Relaxed crystal structures

Y11RhF36 (P1), relaxed in r2SCAN:
{"group": "P1", "cell": {"a": 6.847, "b": 6.827, "c": 13.734, "alpha": 91.02, "beta": 89.36, "gamma": 120.55}, "sites": [["Rh", "1a", 0.303, -0.0268, 0.1387], ["Y", "1a", 0.669, 0.0089, 0.3769], ["Y", "1a", 0.0208, 0.3546, 0.1179], ["Y", "1a", -0.0053, 0.649, 0.3774], ["Y", "1a", 0.6475, 0.6442, 0.125], ["Y", "1a", 0.3512, 0.3416, 0.3747], ["Y", "1a", 0.337, -0.0062, 0.6261], ["Y", "1a", 0.6811, 0.02, 0.8799], ["Y", "1a", 0.0032, 0.3511, 0.6224], ["Y", "1a", -0.0133, 0.661, 0.8807], ["Y", "1a", 0.6471, 0.662, 0.6219], ["Y", "1a", 0.353, 0.3634, 0.8741], ["F", "1a", 0.0596, 0.0481, 0.1517], ["F", "1a", 0.0067, -0.0013, 0.3643], ["F", "1a", 0.3811, 0.7318, 0.0976], ["F", "1a", 0.661, 0.3243, 0.4197], ["F", "1a", 0.5932, 0.2703, 0.121], ["F", "1a", 0.3333, 0.6689, 0.3561], ["F", "1a", 0.037, 0.3474, 0.4531], ["F", "1a", 0.9151, 0.5985, 0.0435], ["F", "1a", 0.6498, 0.6885, 0.4532], ["F", "1a", 0.3326, 0.3721, 0.0371], ["F", "1a", 0.3075, 0.9585, 0.4586], ["F", "1a", 0.7649, 0.0432, 0.0408], ["F", "1a", 0.3827, 0.0527, 0.2805], ["F", "1a", 0.6721, 0.9066, 0.2276], ["F", "1a", 0.691, 0.5631, 0.2836], ["F", "1a", 0.3167, 0.4222, 0.2175], ["F", "1a", 0.9108, 0.3201, 0.28], ["F", "1a", 0.0573, 0.6898, 0.2015], ["F", "1a", 0, 0.0017, 0.6375], ["F", "1a", 0.0091, 0.0143, 0.8643], ["F", "1a", 0.33, 0.6696, 0.5783], ["F", "1a", 0.6475, 0.3213, 0.9164], ["F", "1a", 0.6588, 0.3333, 0.6427], ["F", "1a", 0.3423, 0.7016, 0.8661], ["F", "1a", 0.0364, 0.3729, 0.9452], ["F", "1a", 0.9523, 0.646, 0.5422], ["F", "1a", 0.6634, 0.6932, 0.9513], ["F", "1a", 0.3464, 0.3137, 0.5418], ["F", "1a", 0.2589, 0.9501, 0.9926], ["F", "1a", 0.6954, 0.0391, 0.5445], ["F", "1a", 0.3767, 0.0876, 0.7888], ["F", "1a", 0.5979, 0.9086, 0.7165], ["F", "1a", 0.6977, 0.6117, 0.7823], ["F", "1a", 0.3047, 0.4105, 0.7149], ["F", "1a", 0.9028, 0.3033, 0.7798], ["F", "1a", 0.0889, 0.693, 0.7158]]}

Y11TcF36 (P1), relaxed in r2SCAN:
{"group": "P1", "cell": {"a": 6.811, "b": 6.782, "c": 13.768, "alpha": 90.4, "beta": 90.24, "gamma": 120.02}, "sites": [["Tc", "1a", 0.3308, -0.0063, 0.1223], ["Y", "1a", 0.6561, -0.0109, 0.3716], ["Y", "1a", -0.0055, 0.3397, 0.1266], ["Y", "1a", -0.0079, 0.6429, 0.3731], ["Y", "1a", 0.6607, 0.6483, 0.1277], ["Y", "1a", 0.3364, 0.3412, 0.3721], ["Y", "1a", 0.3478, 0.0033, 0.6256], ["Y", "1a", 0.6687, -0.0003, 0.8742], ["Y", "1a", -0.0032, 0.3464, 0.6261], ["Y", "1a", 0.0083, 0.6645, 0.8758], ["Y", "1a", 0.6524, 0.6521, 0.626], ["Y", "1a", 0.3458, 0.3554, 0.8766], ["F", "1a", 0.0101, 0, 0.1153], ["F", "1a", -0.0003, -0.0065, 0.3733], ["F", "1a", 0.3372, 0.6809, 0.1098], ["F", "1a", 0.6498, 0.314, 0.3973], ["F", "1a", 0.6594, 0.3193, 0.1589], ["F", "1a", 0.3294, 0.6658, 0.3372], ["F", "1a", 0.0743, 0.3734, 0.4633], ["F", "1a", 0.9135, 0.61, 0.0341], ["F", "1a", 0.6202, 0.6957, 0.4635], ["F", "1a", 0.3836, 0.3179, 0.0391], ["F", "1a", 0.2984, 0.9271, 0.4566], ["F", "1a", 0.7197, 0.0832, 0.0309], ["F", "1a", 0.3539, 0.0372, 0.268], ["F", "1a", 0.6762, 0.9498, 0.2112], ["F", "1a", 0.6755, 0.62, 0.2951], ["F", "1a", 0.3008, 0.3644, 0.2113], ["F", "1a", 0.9464, 0.3116, 0.2944], ["F", "1a", 0.0192, 0.6708, 0.2086], ["F", "1a", 0.0006, 0.0008, 0.6228], ["F", "1a", 0.008, 0.0062, 0.8924], ["F", "1a", 0.3312, 0.6683, 0.5925], ["F", "1a", 0.67, 0.3362, 0.8939], ["F", "1a", 0.6663, 0.3345, 0.6686], ["F", "1a", 0.3384, 0.6809, 0.8391], ["F", "1a", 0.092, 0.4069, 0.963], ["F", "1a", 0.915, 0.6073, 0.5369], ["F", "1a", 0.6106, 0.6916, 0.9633], ["F", "1a", 0.3872, 0.3072, 0.5383], ["F", "1a", 0.3107, 0.9332, 0.9782], ["F", "1a", 0.6907, 0.0801, 0.5371], ["F", "1a", 0.3426, 0.0489, 0.7945], ["F", "1a", 0.6266, 0.9459, 0.7076], ["F", "1a", 0.7097, 0.6657, 0.7919], ["F", "1a", 0.321, 0.3816, 0.7096], ["F", "1a", 0.9581, 0.2998, 0.7914], ["F", "1a", 0.0576, 0.6838, 0.7085]]}

Y11OsF36 (P1), relaxed in r2SCAN:
{"group": "P1", "cell": {"a": 6.75, "b": 6.792, "c": 13.828, "alpha": 90.03, "beta": 89.75, "gamma": 120.03}, "sites": [["Os", "1a", 0.3298, -0.0014, 0.1256], ["Y", "1a", 0.6663, 0.01, 0.376], ["Y", "1a", -0.0042, 0.3164, 0.1232], ["Y", "1a", -0.0049, 0.6561, 0.3765], ["Y", "1a", 0.6803, 0.6723, 0.1226], ["Y", "1a", 0.3496, 0.3409, 0.3757], ["Y", "1a", 0.343, -0.0074, 0.6235], ["Y", "1a", 0.6711, 0.0115, 0.8758], ["Y", "1a", 0.0069, 0.3453, 0.6232], ["Y", "1a", -0.0134, 0.6593, 0.8764], ["Y", "1a", 0.6536, 0.6554, 0.6239], ["Y", "1a", 0.3368, 0.3238, 0.8761], ["F", "1a", 0.0116, 0, 0.0846], ["F", "1a", 0.0046, 0.002, 0.3729], ["F", "1a", 0.3332, 0.6702, 0.1418], ["F", "1a", 0.6683, 0.3335, 0.421], ["F", "1a", 0.6541, 0.3228, 0.1396], ["F", "1a", 0.3379, 0.6692, 0.3419], ["F", "1a", 0.0532, 0.3642, 0.4555], ["F", "1a", 0.9826, 0.6096, 0.0424], ["F", "1a", 0.6409, 0.6891, 0.4566], ["F", "1a", 0.3748, 0.3896, 0.0394], ["F", "1a", 0.3147, 0.9471, 0.4575], ["F", "1a", 0.6317, 0.0022, 0.0449], ["F", "1a", 0.4239, 0.0727, 0.2859], ["F", "1a", 0.737, 0.9692, 0.2168], ["F", "1a", 0.6565, 0.5785, 0.2846], ["F", "1a", 0.2459, 0.284, 0.2176], ["F", "1a", 0.9268, 0.3557, 0.2834], ["F", "1a", 0.0388, 0.7641, 0.2149], ["F", "1a", 0.0008, -0.0024, 0.6325], ["F", "1a", 0.0021, -0.0016, 0.8366], ["F", "1a", 0.3352, 0.6654, 0.5831], ["F", "1a", 0.6642, 0.3321, 0.9217], ["F", "1a", 0.6667, 0.3312, 0.6453], ["F", "1a", 0.3321, 0.6633, 0.8758], ["F", "1a", 0.0084, 0.2835, 0.9561], ["F", "1a", 0.9555, 0.6468, 0.543], ["F", "1a", 0.7154, 0.7295, 0.9567], ["F", "1a", 0.3509, 0.3042, 0.5427], ["F", "1a", 0.2814, 0.9822, 0.959], ["F", "1a", 0.6975, 0.0464, 0.5426], ["F", "1a", 0.4054, 0.0842, 0.7867], ["F", "1a", 0.6086, 0.9057, 0.7158], ["F", "1a", 0.6814, 0.5924, 0.7863], ["F", "1a", 0.3006, 0.3898, 0.7156], ["F", "1a", 0.9121, 0.3158, 0.7856], ["F", "1a", 0.0923, 0.6983, 0.7159]]}

Y11CrF36 (P1), relaxed in r2SCAN:
{"group": "P1", "cell": {"a": 6.726, "b": 6.779, "c": 13.925, "alpha": 89.3, "beta": 90.53, "gamma": 119.93}, "sites": [["Cr", "1a", 0.3958, 0.0397, 0.0838], ["Y", "1a", 0.6478, -0.0012, 0.3736], ["Y", "1a", -0.0049, 0.3529, 0.1347], ["Y", "1a", 0.0106, 0.6765, 0.3748], ["Y", "1a", 0.6763, 0.6562, 0.1339], ["Y", "1a", 0.3321, 0.3484, 0.3719], ["Y", "1a", 0.3461, 0.0068, 0.6268], ["Y", "1a", 0.658, -0.0171, 0.8699], ["Y", "1a", -0.0045, 0.3457, 0.625], ["Y", "1a", -0.0002, 0.6496, 0.874], ["Y", "1a", 0.6557, 0.6527, 0.625], ["Y", "1a", 0.3335, 0.3417, 0.8701], ["F", "1a", 0.0948, -0.0091, 0.1076], ["F", "1a", -0.0147, 0, 0.4012], ["F", "1a", 0.3564, 0.7486, 0.1222], ["F", "1a", 0.6676, 0.3367, 0.3938], ["F", "1a", 0.6155, 0.2699, 0.1724], ["F", "1a", 0.3327, 0.6807, 0.3288], ["F", "1a", 0.0962, 0.4107, 0.468], ["F", "1a", 0.892, 0.5762, 0.035], ["F", "1a", 0.5929, 0.6963, 0.468], ["F", "1a", 0.4271, 0.309, 0.0263], ["F", "1a", 0.3067, 0.9094, 0.4704], ["F", "1a", 0.6986, 0.1013, 0.0322], ["F", "1a", 0.3161, 0.0372, 0.3044], ["F", "1a", 0.7617, 0.9862, 0.2002], ["F", "1a", 0.6761, 0.649, 0.3001], ["F", "1a", 0.3219, 0.3975, 0.1975], ["F", "1a", 0.9745, 0.3106, 0.3011], ["F", "1a", -0.0256, 0.6323, 0.2114], ["F", "1a", -0.0004, 0.0011, 0.6224], ["F", "1a", 0.0009, -0.0064, 0.8951], ["F", "1a", 0.3319, 0.671, 0.608], ["F", "1a", 0.6652, 0.3222, 0.8845], ["F", "1a", 0.666, 0.3326, 0.6704], ["F", "1a", 0.3304, 0.664, 0.8323], ["F", "1a", 0.1109, 0.4017, 0.9738], ["F", "1a", 0.9084, 0.6114, 0.5373], ["F", "1a", 0.6043, 0.704, 0.9731], ["F", "1a", 0.3896, 0.3034, 0.5358], ["F", "1a", 0.3074, 0.9033, 0.9607], ["F", "1a", 0.6997, 0.0933, 0.5363], ["F", "1a", 0.332, 0.0348, 0.7917], ["F", "1a", 0.643, 0.9578, 0.7084], ["F", "1a", 0.6939, 0.6597, 0.7981], ["F", "1a", 0.319, 0.364, 0.7066], ["F", "1a", 0.9709, 0.2968, 0.7973], ["F", "1a", 0.0348, 0.677, 0.7102]]}

Y11RuF36 (P1), relaxed in r2SCAN:
{"group": "P1", "cell": {"a": 6.746, "b": 6.786, "c": 13.804, "alpha": 90.01, "beta": 89.82, "gamma": 120.03}, "sites": [["Ru", "1a", 0.3288, -0.0035, 0.1256], ["Y", "1a", 0.6656, 0.0089, 0.3753], ["Y", "1a", -0.0051, 0.3158, 0.1227], ["Y", "1a", -0.0056, 0.6556, 0.3758], ["Y", "1a", 0.6821, 0.6736, 0.1223], ["Y", "1a", 0.3487, 0.3399, 0.375], ["Y", "1a", 0.3433, -0.0075, 0.6233], ["Y", "1a", 0.672, 0.0122, 0.8763], ["Y", "1a", 0.0072, 0.3452, 0.6229], ["Y", "1a", -0.0117, 0.66, 0.8766], ["Y", "1a", 0.6538, 0.6556, 0.6237], ["Y", "1a", 0.3385, 0.3253, 0.8765], ["F", "1a", 0.0166, 0.0019, 0.0843], ["F", "1a", 0.0044, 0.0018, 0.3726], ["F", "1a", 0.3337, 0.6771, 0.142], ["F", "1a", 0.6671, 0.332, 0.4201], ["F", "1a", 0.6498, 0.3203, 0.1379], ["F", "1a", 0.3373, 0.668, 0.3417], ["F", "1a", 0.0523, 0.3634, 0.455], ["F", "1a", 0.983, 0.6106, 0.0428], ["F", "1a", 0.6411, 0.6885, 0.4562], ["F", "1a", 0.374, 0.3945, 0.0394], ["F", "1a", 0.3147, 0.9476, 0.4564], ["F", "1a", 0.6353, 0.0019, 0.0455], ["F", "1a", 0.4235, 0.0693, 0.2829], ["F", "1a", 0.7399, 0.9696, 0.2168], ["F", "1a", 0.6557, 0.5777, 0.2842], ["F", "1a", 0.2469, 0.2847, 0.2168], ["F", "1a", 0.9263, 0.3557, 0.2826], ["F", "1a", 0.0374, 0.7644, 0.2147], ["F", "1a", 0.0011, -0.0025, 0.6327], ["F", "1a", 0.0046, -0.0006, 0.8376], ["F", "1a", 0.3353, 0.6653, 0.5825], ["F", "1a", 0.6654, 0.3333, 0.922], ["F", "1a", 0.6667, 0.3309, 0.6452], ["F", "1a", 0.3333, 0.6644, 0.8757], ["F", "1a", 0.009, 0.2855, 0.9557], ["F", "1a", 0.9557, 0.6468, 0.5427], ["F", "1a", 0.7168, 0.7297, 0.9563], ["F", "1a", 0.3505, 0.3037, 0.5424], ["F", "1a", 0.2858, 0.9833, 0.9618], ["F", "1a", 0.6973, 0.0458, 0.5423], ["F", "1a", 0.4054, 0.0834, 0.7875], ["F", "1a", 0.6088, 0.9059, 0.7157], ["F", "1a", 0.6831, 0.5932, 0.7861], ["F", "1a", 0.3014, 0.3902, 0.7156], ["F", "1a", 0.9124, 0.3156, 0.7853], ["F", "1a", 0.0933, 0.6983, 0.7158]]}

Y11RuF36 (P1), relaxed in r2SCAN0:
{"group": "P1", "cell": {"a": 6.716, "b": 6.753, "c": 13.73, "alpha": 89.99, "beta": 89.84, "gamma": 120.02}, "sites": [["Ru", "1a", 0.3289, -0.0023, 0.1255], ["Y", "1a", 0.6652, 0.0091, 0.3751], ["Y", "1a", -0.0062, 0.3161, 0.1226], ["Y", "1a", -0.006, 0.656, 0.3755], ["Y", "1a", 0.6818, 0.6733, 0.1221], ["Y", "1a", 0.3481, 0.3399, 0.3748], ["Y", "1a", 0.3433, -0.0067, 0.6233], ["Y", "1a", 0.672, 0.0125, 0.8764], ["Y", "1a", 0.0065, 0.3456, 0.6228], ["Y", "1a", -0.0117, 0.6601, 0.8766], ["Y", "1a", 0.6536, 0.6558, 0.6236], ["Y", "1a", 0.3387, 0.3261, 0.8764], ["F", "1a", 0.0167, 0.0023, 0.0847], ["F", "1a", 0.0039, 0.002, 0.372], ["F", "1a", 0.3335, 0.6783, 0.1398], ["F", "1a", 0.6667, 0.3323, 0.4194], ["F", "1a", 0.649, 0.3201, 0.1387], ["F", "1a", 0.3368, 0.6681, 0.3417], ["F", "1a", 0.0519, 0.363, 0.455], ["F", "1a", 0.9797, 0.6102, 0.0427], ["F", "1a", 0.6411, 0.6894, 0.4561], ["F", "1a", 0.3745, 0.3918, 0.0394], ["F", "1a", 0.3137, 0.9481, 0.4562], ["F", "1a", 0.6373, 0.0055, 0.0453], ["F", "1a", 0.4224, 0.0687, 0.2824], ["F", "1a", 0.7383, 0.9694, 0.2165], ["F", "1a", 0.6558, 0.5788, 0.2843], ["F", "1a", 0.2475, 0.2858, 0.2164], ["F", "1a", 0.9263, 0.3551, 0.2827], ["F", "1a", 0.038, 0.7639, 0.2143], ["F", "1a", 0.0008, -0.002, 0.6319], ["F", "1a", 0.0045, -0.0003, 0.8384], ["F", "1a", 0.3349, 0.6658, 0.5828], ["F", "1a", 0.6652, 0.3333, 0.9213], ["F", "1a", 0.6664, 0.3313, 0.6455], ["F", "1a", 0.3333, 0.665, 0.8751], ["F", "1a", 0.0105, 0.2883, 0.9556], ["F", "1a", 0.9548, 0.6459, 0.5424], ["F", "1a", 0.7147, 0.7292, 0.9563], ["F", "1a", 0.3517, 0.3049, 0.5422], ["F", "1a", 0.2856, 0.9822, 0.9626], ["F", "1a", 0.696, 0.0466, 0.5421], ["F", "1a", 0.4043, 0.0826, 0.7877], ["F", "1a", 0.6094, 0.9072, 0.7155], ["F", "1a", 0.6827, 0.5941, 0.7861], ["F", "1a", 0.3013, 0.3897, 0.7153], ["F", "1a", 0.913, 0.3162, 0.7853], ["F", "1a", 0.092, 0.6985, 0.7155]]}

Y11WF36 (P1), relaxed in r2SCAN:
{"group": "P1", "cell": {"a": 6.744, "b": 6.85, "c": 13.813, "alpha": 90.03, "beta": 89.8, "gamma": 120.23}, "sites": [["W", "1a", 0.3386, -0.0105, 0.1449], ["Y", "1a", 0.6627, 0.0114, 0.3763], ["Y", "1a", 0.0145, 0.3396, 0.1166], ["Y", "1a", -0.0055, 0.6571, 0.3755], ["Y", "1a", 0.6452, 0.6499, 0.1168], ["Y", "1a", 0.3475, 0.3554, 0.3756], ["Y", "1a", 0.3406, -0.0093, 0.6257], ["Y", "1a", 0.6577, 0.0096, 0.8789], ["Y", "1a", 0.0033, 0.3473, 0.624], ["Y", "1a", -0.0016, 0.6677, 0.8805], ["Y", "1a", 0.6504, 0.6542, 0.6244], ["Y", "1a", 0.3435, 0.3532, 0.8752], ["F", "1a", 0.0303, -0.0011, 0.1393], ["F", "1a", 0.0022, 0.007, 0.3669], ["F", "1a", 0.3333, 0.6563, 0.081], ["F", "1a", 0.6625, 0.3356, 0.4118], ["F", "1a", 0.6412, 0.3038, 0.1338], ["F", "1a", 0.3372, 0.677, 0.348], ["F", "1a", 0.0486, 0.3645, 0.4535], ["F", "1a", 0.9288, 0.6257, 0.0404], ["F", "1a", 0.644, 0.695, 0.4549], ["F", "1a", 0.3357, 0.3216, 0.036], ["F", "1a", 0.3049, 0.9462, 0.4598], ["F", "1a", 0.7459, 0.0346, 0.0363], ["F", "1a", 0.3801, 0.0746, 0.2894], ["F", "1a", 0.6043, 0.926, 0.2048], ["F", "1a", 0.7019, 0.6191, 0.281], ["F", "1a", 0.3092, 0.3949, 0.2156], ["F", "1a", 0.9091, 0.3044, 0.2812], ["F", "1a", 0.084, 0.688, 0.2082], ["F", "1a", -0.0009, -0.0029, 0.6326], ["F", "1a", 0.0038, 0.0062, 0.8775], ["F", "1a", 0.3327, 0.6656, 0.5803], ["F", "1a", 0.6611, 0.3332, 0.9096], ["F", "1a", 0.6596, 0.328, 0.6516], ["F", "1a", 0.3337, 0.6808, 0.8505], ["F", "1a", 0.0441, 0.3775, 0.9504], ["F", "1a", 0.9405, 0.6333, 0.5403], ["F", "1a", 0.6369, 0.6811, 0.9509], ["F", "1a", 0.3554, 0.3085, 0.5397], ["F", "1a", 0.3225, 0.9512, 0.9836], ["F", "1a", 0.6955, 0.0568, 0.5391], ["F", "1a", 0.3651, 0.0671, 0.7929], ["F", "1a", 0.6021, 0.9156, 0.7107], ["F", "1a", 0.7049, 0.6259, 0.7833], ["F", "1a", 0.3119, 0.3942, 0.7114], ["F", "1a", 0.9191, 0.2896, 0.7822], ["F", "1a", 0.0796, 0.6843, 0.7114]]}

Y11FeF36 (P1), relaxed in r2SCAN:
{"group": "P1", "cell": {"a": 6.796, "b": 6.791, "c": 13.724, "alpha": 90.55, "beta": 89.49, "gamma": 120.4}, "sites": [["Fe", "1a", 0.31, -0.0289, 0.1321], ["Y", "1a", 0.6657, 0.0088, 0.3746], ["Y", "1a", 0.0074, 0.3419, 0.1194], ["Y", "1a", -0.0051, 0.6514, 0.3752], ["Y", "1a", 0.6393, 0.6484, 0.1213], ["Y", "1a", 0.3505, 0.3359, 0.3734], ["Y", "1a", 0.3398, -0.0078, 0.6246], ["Y", "1a", 0.6707, 0.0154, 0.878], ["Y", "1a", 0.0029, 0.3474, 0.622], ["Y", "1a", -0.0107, 0.6599, 0.8809], ["Y", "1a", 0.6494, 0.657, 0.6214], ["Y", "1a", 0.3495, 0.3527, 0.8756], ["F", "1a", 0.0449, 0.003, 0.1374], ["F", "1a", 0.0034, -0.0008, 0.356], ["F", "1a", 0.3445, 0.7118, 0.0882], ["F", "1a", 0.6651, 0.3286, 0.4191], ["F", "1a", 0.5957, 0.2555, 0.1268], ["F", "1a", 0.3381, 0.6667, 0.3581], ["F", "1a", 0.038, 0.3395, 0.4532], ["F", "1a", 0.9226, 0.6065, 0.0514], ["F", "1a", 0.663, 0.6952, 0.4525], ["F", "1a", 0.3332, 0.3584, 0.0394], ["F", "1a", 0.3016, 0.9595, 0.4566], ["F", "1a", 0.748, 0.0292, 0.0395], ["F", "1a", 0.3948, 0.0769, 0.2792], ["F", "1a", 0.6504, 0.9103, 0.2195], ["F", "1a", 0.6948, 0.5741, 0.2779], ["F", "1a", 0.3032, 0.4057, 0.2151], ["F", "1a", 0.9054, 0.3145, 0.28], ["F", "1a", 0.1004, 0.7031, 0.2148], ["F", "1a", 0, -0.0007, 0.6333], ["F", "1a", 0.0046, 0.0096, 0.8635], ["F", "1a", 0.3317, 0.6664, 0.5784], ["F", "1a", 0.6556, 0.3264, 0.9189], ["F", "1a", 0.6605, 0.33, 0.6462], ["F", "1a", 0.3385, 0.6885, 0.8631], ["F", "1a", 0.0351, 0.3684, 0.9498], ["F", "1a", 0.9545, 0.6389, 0.5432], ["F", "1a", 0.6603, 0.6874, 0.9515], ["F", "1a", 0.3555, 0.3152, 0.5416], ["F", "1a", 0.2836, 0.9671, 0.9835], ["F", "1a", 0.6877, 0.0401, 0.5428], ["F", "1a", 0.384, 0.0819, 0.7912], ["F", "1a", 0.6027, 0.9083, 0.7149], ["F", "1a", 0.6972, 0.6078, 0.783], ["F", "1a", 0.3037, 0.3992, 0.7147], ["F", "1a", 0.9072, 0.3045, 0.782], ["F", "1a", 0.0903, 0.695, 0.7163]]}

Y11MoF36 (P1), relaxed in r2SCAN:
{"group": "P1", "cell": {"a": 6.744, "b": 6.839, "c": 13.81, "alpha": 90.03, "beta": 89.8, "gamma": 120.24}, "sites": [["Mo", "1a", 0.338, -0.0127, 0.144], ["Y", "1a", 0.6623, 0.0091, 0.3761], ["Y", "1a", 0.015, 0.3398, 0.1175], ["Y", "1a", -0.0054, 0.6553, 0.3757], ["Y", "1a", 0.6458, 0.6502, 0.1176], ["Y", "1a", 0.3469, 0.3528, 0.3758], ["Y", "1a", 0.3408, -0.0096, 0.6257], ["Y", "1a", 0.6563, 0.0077, 0.8794], ["Y", "1a", 0.0027, 0.3459, 0.6245], ["Y", "1a", -0.001, 0.6662, 0.8803], ["Y", "1a", 0.6503, 0.6534, 0.6248], ["Y", "1a", 0.3432, 0.3513, 0.8759], ["F", "1a", 0.0314, 0.0002, 0.142], ["F", "1a", 0.0017, 0.0051, 0.3673], ["F", "1a", 0.3343, 0.6591, 0.0816], ["F", "1a", 0.6622, 0.3333, 0.4116], ["F", "1a", 0.6409, 0.3037, 0.1343], ["F", "1a", 0.3366, 0.6745, 0.3486], ["F", "1a", 0.0485, 0.3624, 0.4542], ["F", "1a", 0.9308, 0.629, 0.0409], ["F", "1a", 0.6436, 0.6933, 0.4552], ["F", "1a", 0.3342, 0.3186, 0.0374], ["F", "1a", 0.305, 0.9458, 0.4593], ["F", "1a", 0.7452, 0.0338, 0.0375], ["F", "1a", 0.3785, 0.0741, 0.2878], ["F", "1a", 0.6044, 0.9223, 0.2064], ["F", "1a", 0.7033, 0.6176, 0.2813], ["F", "1a", 0.3112, 0.3951, 0.2155], ["F", "1a", 0.9103, 0.3032, 0.2816], ["F", "1a", 0.0863, 0.6864, 0.2085], ["F", "1a", -0.001, -0.0035, 0.6324], ["F", "1a", 0.0029, 0.0049, 0.8782], ["F", "1a", 0.3324, 0.6645, 0.5808], ["F", "1a", 0.6616, 0.3328, 0.9107], ["F", "1a", 0.66, 0.3275, 0.6521], ["F", "1a", 0.3333, 0.6783, 0.8496], ["F", "1a", 0.0452, 0.3778, 0.9516], ["F", "1a", 0.9404, 0.6321, 0.5403], ["F", "1a", 0.6341, 0.6794, 0.9517], ["F", "1a", 0.3566, 0.3075, 0.5401], ["F", "1a", 0.324, 0.9503, 0.981], ["F", "1a", 0.6943, 0.0554, 0.5394], ["F", "1a", 0.3653, 0.0667, 0.7928], ["F", "1a", 0.6033, 0.916, 0.711], ["F", "1a", 0.7045, 0.625, 0.784], ["F", "1a", 0.3112, 0.3921, 0.7117], ["F", "1a", 0.9192, 0.2902, 0.7833], ["F", "1a", 0.0789, 0.6841, 0.7114]]}
